Relaxed structures: R-3 CaSnO3(10-14) on Pm-3m K3OI(100)

2 cells of CaSnO3(10-14) on 3 of K3OI(100), with [1-210] along [010]; the film is strained by −3.1% and −4.5% in the plane and +3.5% along its normal. The learned potential PET-MAD placed the film on the substrate, for up to three pairs of terminations. DFT then relaxed up to 6 Å on each side of the interface, with the rest of the substrate held and the rest of the film rigid, and the same atoms of each slab alone.

The interface (28 Ca, 12 I, 36 K, 96 O and 28 Sn atoms), relaxed in r2SCAN+rVV10:
200
Lattice="5.2581 0 0 0 15.7744 0 0 0 56" pbc="T T F"
K 2.632 2.629 7.523
K 2.632 7.887 7.523
K 2.632 13.145 7.523
I 5.254 0.002 7.613
I 5.254 5.26 7.613
I 5.254 10.518 7.613
O 2.634 2.631 10.049
O 2.634 7.889 10.049
O 2.634 13.147 10.049
K 2.624 0.001 10.112
K 0.012 2.636 10.108
K 2.624 5.259 10.112
K 0.012 7.894 10.108
K 2.624 10.517 10.112
K 0.012 13.152 10.108
I 0 0 12.706
K 2.629 2.629 12.706
I 0 5.258 12.706
K 2.629 7.887 12.706
I 0 10.516 12.706
K 2.629 13.145 12.706
K 2.629 0 15.335
K 0 2.629 15.335
O 2.629 2.629 15.335
K 2.629 5.258 15.335
K 0 7.887 15.335
O 2.629 7.887 15.335
K 2.629 10.516 15.335
K 0 13.145 15.335
O 2.629 13.145 15.335
I 0 0 17.964
K 2.629 2.629 17.964
I 0 5.258 17.964
K 2.629 7.887 17.964
I 0 10.516 17.964
K 2.629 13.145 17.964
K 2.629 0 20.593
K 0 2.629 20.593
O 2.629 2.629 20.593
K 2.629 5.258 20.593
K 0 7.887 20.593
O 2.629 7.887 20.593
K 2.629 10.516 20.593
K 0 13.145 20.593
O 2.629 13.145 20.593
I 0.16 10.47 22.878
I 5.179 0.056 23.064
K 2.764 13.309 23.161
K 2.456 2.527 23.281
I 5.145 5.228 23.278
K 2.554 7.809 23.262
K 3.059 10.426 25.187
O 2.994 12.931 25.69
K 0.546 12.185 25.8
K 4.765 2.672 25.872
K 2.363 5.528 26.025
O 2.474 8.235 26.025
K 1.705 15.421 26.026
O 2.061 2.161 26.475
K 5.212 7.771 26.455
O 4.194 10.853 27.496
O 5.214 13.909 27.532
Sn 3.482 12.823 27.623
O 0.406 5.471 27.67
Ca 2.933 8.829 28.194
O 2.715 14.624 28.211
O 4.525 2.825 28.348
O 3.191 6.49 28.307
Ca 1.503 2.439 28.671
Ca 3.968 0.615 28.756
Sn 4.132 4.7 28.811
O 1.968 12.103 28.79
Sn 1.1 14 29.235
Sn 1.436 6.22 29.301
O 0.951 8.251 29.33
Ca 0.144 10.784 29.346
O 0.69 0.219 29.556
O 2.319 4.329 29.587
O 5.021 12.901 30.263
O 5.144 5.362 30.377
O 3.06 1.411 30.616
O 3.214 9.428 30.58
O 2.144 6.585 31.216
O 2.06 14.344 31.161
O 0.543 2.35 31.331
Sn 1.47 0.509 31.522
Sn 1.559 8.489 31.47
O 0.621 10.296 31.454
Ca 1.464 4.274 31.798
Ca 1.501 12.249 31.868
Ca 4.104 13.922 32.075
Ca 4.098 6.098 32.207
Sn 4.108 1.94 32.318
Sn 4.134 9.822 32.366
O 5.125 8.016 32.527
O 5.05 0.083 32.569
O 3.484 3.843 32.64
O 3.491 11.72 32.657
O 2.534 1.017 33.265
O 2.534 8.904 33.265
O 0.481 5.064 33.7
O 0.481 12.952 33.7
O 4.778 2.234 34.335
O 4.778 10.122 34.335
O 3.208 5.971 34.394
O 3.208 13.859 34.394
Sn 4.141 4.126 34.645
Sn 4.141 12.014 34.645
Ca 4.119 0.044 34.855
Ca 4.119 7.932 34.855
Ca 1.526 1.756 35.191
Ca 1.526 9.643 35.191
Sn 1.503 5.561 35.403
Sn 1.503 13.448 35.403
O 2.436 3.715 35.653
O 0.866 7.454 35.712
O 2.436 11.602 35.653
O 0.866 15.341 35.712
O 5.163 4.623 36.347
O 5.163 12.51 36.347
O 3.11 0.784 36.782
O 3.11 8.671 36.782
O 2.149 5.841 37.417
O 2.149 13.728 37.417
O 0.579 1.691 37.476
O 0.579 9.578 37.476
Sn 1.512 7.733 37.726
Sn 1.512 15.62 37.726
Ca 1.49 3.651 37.937
Ca 1.49 11.538 37.937
Ca 4.155 5.362 38.273
Ca 4.155 13.249 38.273
Sn 4.132 1.28 38.485
Sn 4.132 9.167 38.485
O 5.064 7.322 38.735
O 5.064 15.209 38.735
O 3.495 3.174 38.794
O 3.495 11.061 38.794
O 2.534 0.343 39.429
O 2.534 8.23 39.429
O 0.481 4.39 39.864
O 0.481 12.278 39.864
O 4.778 1.56 40.499
O 4.778 9.448 40.499
O 3.208 5.297 40.558
O 3.208 13.185 40.558
Sn 4.141 3.452 40.808
Sn 4.141 11.34 40.808
Ca 4.119 7.258 41.019
Ca 4.119 15.145 41.019
Ca 1.526 1.082 41.355
Ca 1.526 8.969 41.355
Sn 1.503 4.887 41.567
Sn 1.503 12.774 41.567
O 2.436 3.041 41.817
O 2.436 10.928 41.817
O 0.866 6.78 41.876
O 0.866 14.667 41.876
O 5.163 3.949 42.511
O 5.163 11.836 42.511
O 3.11 0.11 42.946
O 3.11 7.997 42.946
O 2.157 5.182 43.555
O 2.157 13.069 43.555
O 0.584 1.02 43.662
O 0.584 8.907 43.662
Sn 1.528 7.067 43.897
Sn 1.528 14.954 43.897
Ca 1.532 2.984 44.071
Ca 1.532 10.871 44.071
Ca 4.179 4.731 44.396
Ca 4.179 12.618 44.396
Sn 4.141 0.624 44.682
Sn 4.141 8.511 44.682
O 3.516 2.503 44.974
O 5.103 6.688 44.978
O 3.516 10.391 44.974
O 5.103 14.575 44.978
O 2.557 7.6 45.58
O 2.557 15.487 45.58
O 0.497 3.752 45.901
O 0.497 11.639 45.901
O 3.196 4.739 46.499
O 3.196 12.626 46.499
O 4.696 0.936 46.852
O 4.696 8.823 46.852
Sn 4.15 2.928 46.977
Sn 4.15 10.815 46.977
Ca 4.322 6.47 47.264
Ca 4.322 14.357 47.264
Ca 1.6 0.603 47.394
Ca 1.6 8.491 47.394
Sn 1.498 4.422 47.57
Sn 1.498 12.309 47.57
O 2.404 2.615 47.958
O 1.314 6.368 47.989
O 2.404 10.502 47.958
O 1.314 14.255 47.989
O 5.041 3.933 48.482
O 5.041 11.82 48.482

The strained slab of R-3 CaSnO3(10-14) alone (28 Ca, 84 O and 28 Sn atoms), relaxed in r2SCAN+rVV10:
140
Lattice="5.2581 0 0 0 15.7744 0 0 0 34.56" pbc="T T F"
O 0.607 5.066 6.912
O 0.608 12.952 6.914
O 4.342 2.643 7.405
O 3.249 6.38 7.43
O 4.341 10.53 7.405
O 3.25 14.267 7.43
Sn 4.155 4.584 7.826
Sn 4.154 12.471 7.826
Ca 4.049 0.511 7.977
Ca 4.048 8.398 7.977
Ca 1.332 2.536 8.119
Ca 1.332 10.424 8.119
Sn 1.505 6.07 8.41
Sn 1.506 13.957 8.411
O 0.955 0.176 8.523
O 0.955 8.063 8.523
O 2.461 4.26 8.888
O 2.461 12.147 8.889
O 5.154 5.252 9.488
O 5.155 13.139 9.488
O 3.097 1.4 9.803
O 3.097 9.287 9.803
O 0.549 2.315 10.401
O 2.139 6.505 10.405
O 0.549 10.202 10.401
O 2.139 14.392 10.405
Sn 1.513 0.493 10.699
Sn 1.513 8.381 10.699
Ca 1.473 4.27 10.991
Ca 1.473 12.157 10.991
Ca 4.117 6.023 11.321
Ca 4.117 13.91 11.321
Sn 4.125 1.938 11.486
Sn 4.125 9.825 11.486
O 5.071 0.1 11.714
O 5.071 7.987 11.714
O 3.496 3.819 11.829
O 3.496 11.707 11.829
O 2.541 1.01 12.437
O 2.541 8.898 12.437
O 0.487 5.058 12.872
O 0.487 12.946 12.872
O 4.784 2.228 13.507
O 4.784 10.116 13.507
O 3.215 5.965 13.566
O 3.215 13.852 13.566
Sn 4.147 4.12 13.816
Sn 4.147 12.008 13.816
Ca 4.125 0.038 14.026
Ca 4.125 7.926 14.026
Ca 1.532 1.75 14.363
Ca 1.532 9.637 14.363
Sn 1.509 5.555 14.574
Sn 1.509 13.442 14.574
O 2.442 3.709 14.825
O 2.442 11.596 14.825
O 0.872 7.448 14.884
O 0.872 15.335 14.884
O 5.17 4.617 15.519
O 5.17 12.504 15.519
O 3.117 0.778 15.954
O 3.117 8.665 15.954
O 0.586 1.685 16.648
O 2.155 5.835 16.589
O 0.586 9.572 16.648
O 2.155 13.722 16.589
Sn 1.518 7.727 16.898
Sn 1.518 15.614 16.898
Ca 1.496 3.645 17.108
Ca 1.496 11.532 17.108
Ca 4.162 5.356 17.445
Ca 4.162 13.243 17.445
Sn 4.138 1.274 17.656
Sn 4.138 9.161 17.656
O 5.071 7.316 17.907
O 5.071 15.203 17.907
O 3.501 3.167 17.966
O 3.501 11.055 17.966
O 2.541 0.337 18.601
O 2.541 8.224 18.601
O 0.487 4.384 19.035
O 0.487 12.272 19.035
O 4.784 1.554 19.671
O 3.215 5.291 19.73
O 4.784 9.441 19.671
O 3.215 13.178 19.73
Sn 4.147 3.446 19.98
Sn 4.147 11.334 19.98
Ca 4.125 7.252 20.19
Ca 4.125 15.139 20.19
Ca 1.532 1.075 20.526
Ca 1.532 8.963 20.526
Sn 1.509 4.881 20.738
Sn 1.509 12.768 20.738
O 2.442 3.035 20.988
O 0.872 6.774 21.048
O 2.442 10.922 20.988
O 0.872 14.661 21.048
O 5.17 3.943 21.682
O 5.17 11.83 21.682
O 3.117 0.104 22.117
O 3.117 7.991 22.117
O 2.163 5.176 22.727
O 2.163 13.063 22.727
O 0.59 1.014 22.834
O 0.59 8.901 22.834
Sn 1.534 7.061 23.069
Sn 1.534 14.948 23.069
Ca 1.538 2.978 23.242
Ca 1.538 10.865 23.242
Ca 4.185 4.725 23.568
Ca 4.185 12.612 23.568
Sn 4.147 0.618 23.854
Sn 4.147 8.505 23.854
O 3.522 2.497 24.145
O 3.522 10.384 24.145
O 5.11 6.682 24.15
O 5.11 14.569 24.15
O 2.563 7.594 24.752
O 2.563 15.481 24.752
O 0.503 3.745 25.073
O 0.503 11.633 25.073
O 3.202 4.733 25.671
O 3.202 12.62 25.671
O 4.702 0.929 26.023
O 4.702 8.817 26.023
Sn 4.156 2.922 26.149
Sn 4.156 10.809 26.149
Ca 4.328 6.464 26.435
Ca 4.328 14.351 26.435
Ca 1.606 0.597 26.566
Ca 1.606 8.484 26.566
Sn 1.504 4.416 26.742
Sn 1.504 12.303 26.742
O 2.41 2.609 27.129
O 2.41 10.496 27.129
O 1.321 6.362 27.161
O 1.321 14.249 27.161
O 5.047 3.927 27.653
O 5.047 11.814 27.653

The interface (28 Ca, 12 I, 36 K, 96 O and 28 Sn atoms), relaxed in r2SCAN+rVV10:
200
Lattice="5.2581 0 0 0 15.7744 0 0 0 56" pbc="T T F"
K 2.631 0.004 7.242
K 0.005 2.63 7.246
K 2.631 5.262 7.242
K 0.005 7.888 7.246
K 2.631 10.52 7.242
K 0.005 13.146 7.246
O 2.628 2.628 7.378
O 2.628 7.886 7.378
O 2.628 13.144 7.378
I 5.256 5.254 9.885
I 5.256 10.512 9.885
I 5.256 15.771 9.885
K 2.623 2.627 9.954
K 2.623 7.885 9.954
K 2.623 13.143 9.954
K 2.629 0 12.563
K 0 2.629 12.563
O 2.629 2.629 12.563
K 2.629 5.258 12.563
K 0 7.887 12.563
O 2.629 7.887 12.563
K 2.629 10.516 12.563
K 0 13.145 12.563
O 2.629 13.145 12.563
I 0 0 15.192
K 2.629 2.629 15.192
I 0 5.258 15.192
K 2.629 7.887 15.192
I 0 10.516 15.192
K 2.629 13.145 15.192
K 2.629 0 17.821
K 0 2.629 17.821
O 2.629 2.629 17.821
K 2.629 5.258 17.821
K 0 7.887 17.821
O 2.629 7.887 17.821
K 2.629 10.516 17.821
K 0 13.145 17.821
O 2.629 13.145 17.821
I 0 0 20.45
K 2.629 2.629 20.45
I 0 5.258 20.45
K 2.629 7.887 20.45
I 0 10.516 20.45
K 2.629 13.145 20.45
K 2.654 0.001 23
K 0.026 13.167 22.991
O 2.657 13.174 23.022
O 2.621 2.627 23.102
K 5.252 2.607 23.133
O 2.625 7.869 23.106
K 5.252 7.954 23.098
K 2.649 10.56 23.111
K 2.604 5.229 23.158
I 0.097 15.641 25.544
I 0.042 10.831 25.584
K 2.652 13.308 25.55
K 2.636 2.345 25.685
K 2.616 7.906 25.66
I 5.018 5.056 26.027
O 3.092 0.97 27.874
O 3.15 8.693 28.018
O 1.923 13.967 28.414
O 0.582 1.962 28.533
O 1.909 6.11 28.553
O 0.648 9.774 28.689
Sn 1.518 0.133 28.783
Ca 1.434 3.958 28.987
Sn 1.557 7.986 29.044
Ca 1.444 11.803 28.969
Ca 4.049 5.812 29.228
Ca 3.99 13.721 29.34
Sn 4.113 1.597 29.489
Sn 4.143 9.47 29.571
O 3.523 3.554 29.711
O 3.544 11.438 29.705
O 5.077 15.536 29.823
O 5.061 7.611 29.962
O 2.539 0.651 30.504
O 2.572 8.604 30.663
O 0.497 4.746 30.883
O 0.503 12.65 30.872
O 4.771 1.958 31.503
O 3.218 5.675 31.533
O 3.231 13.578 31.548
O 4.788 9.862 31.552
Sn 4.162 3.848 31.806
Sn 4.171 11.741 31.821
Ca 4.135 7.615 32.11
Ca 4.137 15.549 32.068
Ca 1.532 1.495 32.369
Ca 1.516 9.403 32.45
Sn 1.526 5.293 32.578
Sn 1.525 13.192 32.578
O 2.465 3.45 32.826
O 2.468 11.362 32.831
O 0.904 7.181 32.918
O 0.893 15.074 32.905
O 5.199 4.376 33.53
O 5.199 12.263 33.53
O 3.146 0.537 33.965
O 3.146 8.424 33.965
O 2.185 5.594 34.6
O 2.185 13.481 34.6
O 0.615 1.444 34.659
O 0.615 9.331 34.659
Sn 1.548 7.486 34.909
Sn 1.548 15.373 34.909
Ca 1.526 3.404 35.12
Ca 1.526 11.291 35.12
Ca 4.191 5.115 35.456
Ca 4.191 13.002 35.456
Sn 4.168 1.033 35.668
Sn 4.168 8.921 35.668
O 5.101 7.075 35.918
O 5.101 14.962 35.918
O 3.531 2.927 35.977
O 3.531 10.814 35.977
O 2.57 0.096 36.612
O 2.57 7.983 36.612
O 0.517 4.144 37.047
O 0.517 12.031 37.047
O 4.814 1.313 37.682
O 3.244 5.05 37.741
O 4.814 9.201 37.682
O 3.244 12.938 37.741
Sn 4.177 3.205 37.991
Sn 4.177 11.093 37.991
Ca 4.155 7.011 38.202
Ca 4.155 14.898 38.202
Ca 1.562 0.835 38.538
Ca 1.562 8.722 38.538
Sn 1.539 4.64 38.75
Sn 1.539 12.527 38.75
O 2.471 2.794 39
O 2.471 10.681 39
O 0.902 6.533 39.059
O 0.902 14.42 39.059
O 5.199 3.702 39.694
O 5.199 11.589 39.694
O 3.146 7.75 40.129
O 3.146 15.637 40.129
O 0.615 0.77 40.823
O 2.185 4.92 40.764
O 0.615 8.657 40.823
O 2.185 12.807 40.764
Sn 1.548 6.812 41.073
Sn 1.548 14.699 41.073
Ca 1.526 2.73 41.283
Ca 1.526 10.617 41.283
Ca 4.191 4.441 41.62
Ca 4.191 12.328 41.62
Sn 4.168 0.359 41.831
Sn 4.168 8.246 41.831
O 3.531 2.253 42.141
O 5.101 6.401 42.082
O 3.531 10.14 42.141
O 5.101 14.288 42.082
O 2.57 7.309 42.776
O 2.57 15.196 42.776
O 0.517 3.47 43.211
O 0.517 11.357 43.211
O 4.822 0.655 43.82
O 4.822 8.542 43.82
O 3.249 4.38 43.927
O 3.249 12.267 43.927
Sn 4.193 2.539 44.162
Sn 4.193 10.426 44.162
Ca 4.197 6.343 44.336
Ca 4.197 14.23 44.336
Ca 1.586 0.203 44.661
Ca 1.586 8.091 44.661
Sn 1.548 3.983 44.947
Sn 1.548 11.87 44.947
O 2.51 2.16 45.243
O 0.922 5.863 45.239
O 2.51 10.047 45.243
O 0.922 13.75 45.239
O 5.222 3.072 45.845
O 5.222 10.959 45.845
O 3.162 7.111 46.166
O 3.162 14.998 46.166
O 0.603 0.212 46.764
O 0.603 8.099 46.764
O 2.103 4.295 47.117
O 2.103 12.182 47.117
Sn 1.556 6.288 47.242
Sn 1.556 14.175 47.242
Ca 1.729 1.942 47.529
Ca 1.729 9.829 47.529
Ca 4.265 3.963 47.659
Ca 4.265 11.85 47.659
Sn 4.163 7.781 47.835
Sn 4.163 15.669 47.835
O 5.068 5.974 48.223
O 5.068 13.862 48.223
O 3.979 1.84 48.254
O 3.979 9.727 48.254
O 2.448 7.293 48.747
O 2.448 15.18 48.747
